Relaxed structures: V2AuS4

Films of V2AuS4 with (100) faces were cut to different thicknesses. Each has the bulk's composition, and bare surfaces. Indices refer to the conventional cell of the ordered crystal (Imm2). The in-plane lattice was held at the bulk's, and all atoms relaxed.

V2AuS4 (Imm2), relaxed in r2SCAN+rVV10:
{"group": "Imm2", "cell": {"a": 3.182, "b": 14.845, "c": 5.528}, "sites": [["Au", "2a", 0, 0, 0.9988], ["S", "4d", 0, 0.1537, 0.9986], ["S", "4d", 0, 0.3478, 0.0001], ["V", "4d", 0, 0.2494, 0.3325]]}

The (100) surface of V2AuS4 (Imm2), 4.7 Å film, relaxed in r2SCAN:
21
Lattice="5.5649 0 0 0 14.9093 0 0 0 16.138" pbc="T T F"
S 2.867 5.207 6.286
S 2.867 9.703 6.286
S 2.638 2.115 6.447
S 2.638 12.794 6.447
Au 2.753 7.455 6.644
V 1.278 3.689 6.849
V 1.278 11.22 6.849
Au 5.338 0 8.069
S 5.349 2.263 8.069
V 3.601 3.761 8.069
S 5.497 5.208 8.069
S 5.497 9.701 8.069
V 3.601 11.148 8.069
S 5.349 12.647 8.069
V 1.278 3.689 9.289
V 1.278 11.22 9.289
Au 2.753 7.455 9.494
S 2.638 2.115 9.691
S 2.638 12.794 9.691
S 2.867 5.207 9.852
S 2.867 9.703 9.852

The (100) surface of V2AuS4 (Imm2), 4.7 Å film, relaxed in PBEsol:
21
Lattice="5.4682 0 0 0 14.8652 0 0 0 16.138" pbc="T T F"
S 2.822 5.196 6.316
S 2.822 9.669 6.316
S 2.601 2.163 6.494
S 2.601 12.702 6.494
Au 2.727 7.433 6.669
V 1.203 3.721 6.848
V 1.203 11.144 6.848
Au 5.26 0 8.069
S 5.271 2.248 8.069
V 3.587 3.752 8.069
S 5.387 5.254 8.069
S 5.387 9.611 8.069
V 3.587 11.113 8.069
S 5.271 12.617 8.069
V 1.203 3.721 9.29
V 1.203 11.144 9.29
Au 2.727 7.433 9.469
S 2.601 2.163 9.644
S 2.601 12.702 9.644
S 2.822 5.196 9.822
S 2.822 9.669 9.822

The (100) surface of V2AuS4 (Imm2), 4.7 Å film, relaxed in r2SCAN+rVV10:
21
Lattice="5.5278 0 0 0 14.8427 0 0 0 16.138" pbc="T T F"
S 2.86 5.179 6.279
S 2.86 9.664 6.279
S 2.613 2.098 6.452
S 2.613 12.745 6.452
Au 2.747 7.421 6.651
V 1.259 3.678 6.847
V 1.259 11.165 6.847
Au 5.292 0 8.069
S 5.307 2.254 8.069
V 3.58 3.75 8.069
S 5.467 5.214 8.069
S 5.467 9.629 8.069
V 3.58 11.092 8.069
S 5.307 12.588 8.069
V 1.259 3.678 9.291
V 1.259 11.165 9.291
Au 2.747 7.421 9.487
S 2.613 2.098 9.686
S 2.613 12.745 9.686
S 2.86 5.179 9.859
S 2.86 9.664 9.859

The (100) surface of V2AuS4 (Imm2), 6.3 Å film, relaxed in r2SCAN:
28
Lattice="5.5649 0 0 0 14.9093 0 0 0 17.707" pbc="T T F"
S 2.808 5.198 6.27
S 2.808 9.711 6.27
Au 2.672 7.455 6.544
S 2.714 1.969 6.557
S 2.714 12.94 6.557
V 1.368 3.602 6.84
V 1.368 11.308 6.84
S 5.478 5.115 7.905
S 5.478 9.794 7.905
V 3.613 3.674 8.03
V 3.613 11.236 8.03
S 5.475 2.261 8.072
S 5.475 12.649 8.072
Au 5.489 0 8.257
Au 2.706 7.455 9.45
S 2.693 5.194 9.635
S 2.693 9.715 9.635
V 0.831 3.781 9.677
V 0.831 11.128 9.677
S 2.695 2.339 9.802
S 2.695 12.57 9.802
V 4.15 3.853 10.867
V 4.15 11.056 10.867
Au 5.454 0 11.163
S 5.496 5.485 11.15
S 5.496 9.424 11.15
S 0.026 2.257 11.437
S 0.026 12.652 11.437

The (100) surface of V2AuS4 (Imm2), 6.3 Å film, relaxed in PBEsol:
28
Lattice="5.4682 0 0 0 14.8652 0 0 0 17.707" pbc="T T F"
S 2.754 5.184 6.367
S 2.754 9.682 6.367
S 2.684 2.011 6.617
Au 2.643 7.433 6.627
S 2.684 12.854 6.617
V 1.261 3.599 6.819
V 1.261 11.266 6.819
S 5.403 5.131 7.941
S 5.403 9.734 7.941
S 5.39 2.248 8.083
V 3.585 3.674 8.062
V 3.585 11.191 8.062
S 5.39 12.617 8.083
Au 5.389 0 8.252
Au 2.654 7.433 9.455
V 0.851 3.759 9.645
S 2.655 5.185 9.624
S 2.655 9.681 9.624
V 0.851 11.106 9.645
S 2.669 2.302 9.766
S 2.669 12.564 9.766
V 3.995 3.834 10.888
V 3.995 11.032 10.888
Au 5.378 0 11.08
S 5.418 5.421 11.09
S 5.418 9.444 11.09
S 0.02 2.249 11.34
S 0.02 12.616 11.34

The (100) surface of V2AuS4 (Imm2), 6.3 Å film, relaxed in r2SCAN+rVV10:
28
Lattice="5.5278 0 0 0 14.8427 0 0 0 17.707" pbc="T T F"
S 2.795 5.169 6.266
S 2.795 9.674 6.266
Au 2.659 7.421 6.55
S 2.695 1.944 6.565
S 2.695 12.899 6.565
V 1.348 3.579 6.833
V 1.348 11.263 6.833
S 5.444 5.108 7.906
S 5.444 9.735 7.906
V 3.59 3.655 8.032
V 3.59 11.187 8.032
S 5.439 2.25 8.084
S 5.439 12.592 8.084
Au 5.452 0 8.275
Au 2.688 7.421 9.432
S 2.676 5.171 9.623
S 2.676 9.672 9.623
V 0.826 3.766 9.675
V 0.826 11.077 9.675
S 2.68 2.314 9.801
S 2.68 12.529 9.801
V 4.111 3.842 10.874
V 4.111 11.001 10.874
S 5.459 5.477 11.142
S 5.459 9.365 11.142
Au 5.423 0 11.157
S 0.031 2.253 11.441
S 0.031 12.59 11.441

The (100) surface of V2AuS4 (Imm2), 7.8 Å film, relaxed in r2SCAN:
35
Lattice="5.5649 0 0 0 14.9093 0 0 0 19.276" pbc="T T F"
S 2.836 5.223 6.291
S 2.836 9.686 6.291
S 2.69 2.037 6.432
S 2.69 12.873 6.432
Au 2.682 7.455 6.682
V 1.355 3.648 6.806
V 1.355 11.261 6.806
S 5.482 2.266 8.034
V 3.606 3.682 8.049
S 5.511 5.136 8.005
S 5.511 9.774 8.005
V 3.606 11.227 8.049
S 5.482 12.643 8.034
Au 5.503 0 8.133
S 2.743 2.212 9.638
V 0.949 3.712 9.638
S 2.773 5.155 9.638
Au 2.723 7.455 9.638
S 2.773 9.755 9.638
V 0.949 11.198 9.638
S 2.743 12.697 9.638
Au 5.503 0 11.143
S 5.482 2.266 11.242
V 3.606 3.682 11.227
V 3.606 11.227 11.227
S 5.482 12.643 11.242
S 5.511 5.136 11.271
S 5.511 9.774 11.271
V 1.355 3.648 12.47
V 1.355 11.261 12.47
Au 2.682 7.455 12.594
S 2.69 2.037 12.844
S 2.69 12.873 12.844
S 2.836 5.223 12.985
S 2.836 9.686 12.985

The (100) surface of V2AuS4 (Imm2), 7.8 Å film, relaxed in PBEsol:
35
Lattice="5.4682 0 0 0 14.8652 0 0 0 19.276" pbc="T T F"
S 2.767 5.205 6.415
S 2.767 9.66 6.415
S 2.682 2.115 6.501
S 2.682 12.75 6.501
V 1.218 3.649 6.805
Au 2.638 7.433 6.79
V 1.218 11.217 6.805
S 5.426 5.159 8.043
S 5.426 9.706 8.043
S 5.399 2.251 8.08
V 3.584 3.681 8.077
V 3.584 11.184 8.077
S 5.399 12.614 8.08
Au 5.419 0 8.183
S 2.707 2.207 9.638
V 0.941 3.71 9.638
S 2.739 5.151 9.638
Au 2.702 7.433 9.638
S 2.739 9.714 9.638
V 0.941 11.155 9.638
S 2.707 12.658 9.638
Au 5.419 0 11.093
S 5.399 2.251 11.196
V 3.584 3.681 11.199
S 5.426 5.159 11.233
S 5.426 9.706 11.233
V 3.584 11.184 11.199
S 5.399 12.614 11.196
V 1.218 3.649 12.471
Au 2.638 7.433 12.486
V 1.218 11.217 12.471
S 2.682 2.115 12.775
S 2.682 12.75 12.775
S 2.767 5.205 12.861
S 2.767 9.66 12.861

The (100) surface of V2AuS4 (Imm2), 7.8 Å film, relaxed in r2SCAN+rVV10:
35
Lattice="5.5278 0 0 0 14.8427 0 0 0 19.276" pbc="T T F"
S 2.827 5.196 6.293
S 2.827 9.647 6.293
S 2.665 2.008 6.446
S 2.665 12.835 6.446
Au 2.677 7.421 6.706
V 1.339 3.63 6.807
V 1.339 11.213 6.807
S 5.443 2.257 8.043
S 5.477 5.129 8.01
S 5.477 9.713 8.01
S 5.443 12.585 8.043
Au 5.465 0 8.148
V 3.58 3.664 8.056
V 3.58 11.179 8.056
S 2.721 2.184 9.638
V 0.942 3.699 9.638
S 2.757 5.132 9.638
Au 2.708 7.421 9.638
S 2.757 9.71 9.638
V 0.942 11.144 9.638
S 2.721 12.659 9.638
Au 5.465 0 11.128
S 5.443 2.257 11.233
V 3.58 3.664 11.22
V 3.58 11.179 11.22
S 5.443 12.585 11.233
S 5.477 5.129 11.266
S 5.477 9.713 11.266
V 1.339 3.63 12.469
V 1.339 11.213 12.469
Au 2.677 7.421 12.57
S 2.665 2.008 12.83
S 2.665 12.835 12.83
S 2.827 5.196 12.983
S 2.827 9.647 12.983
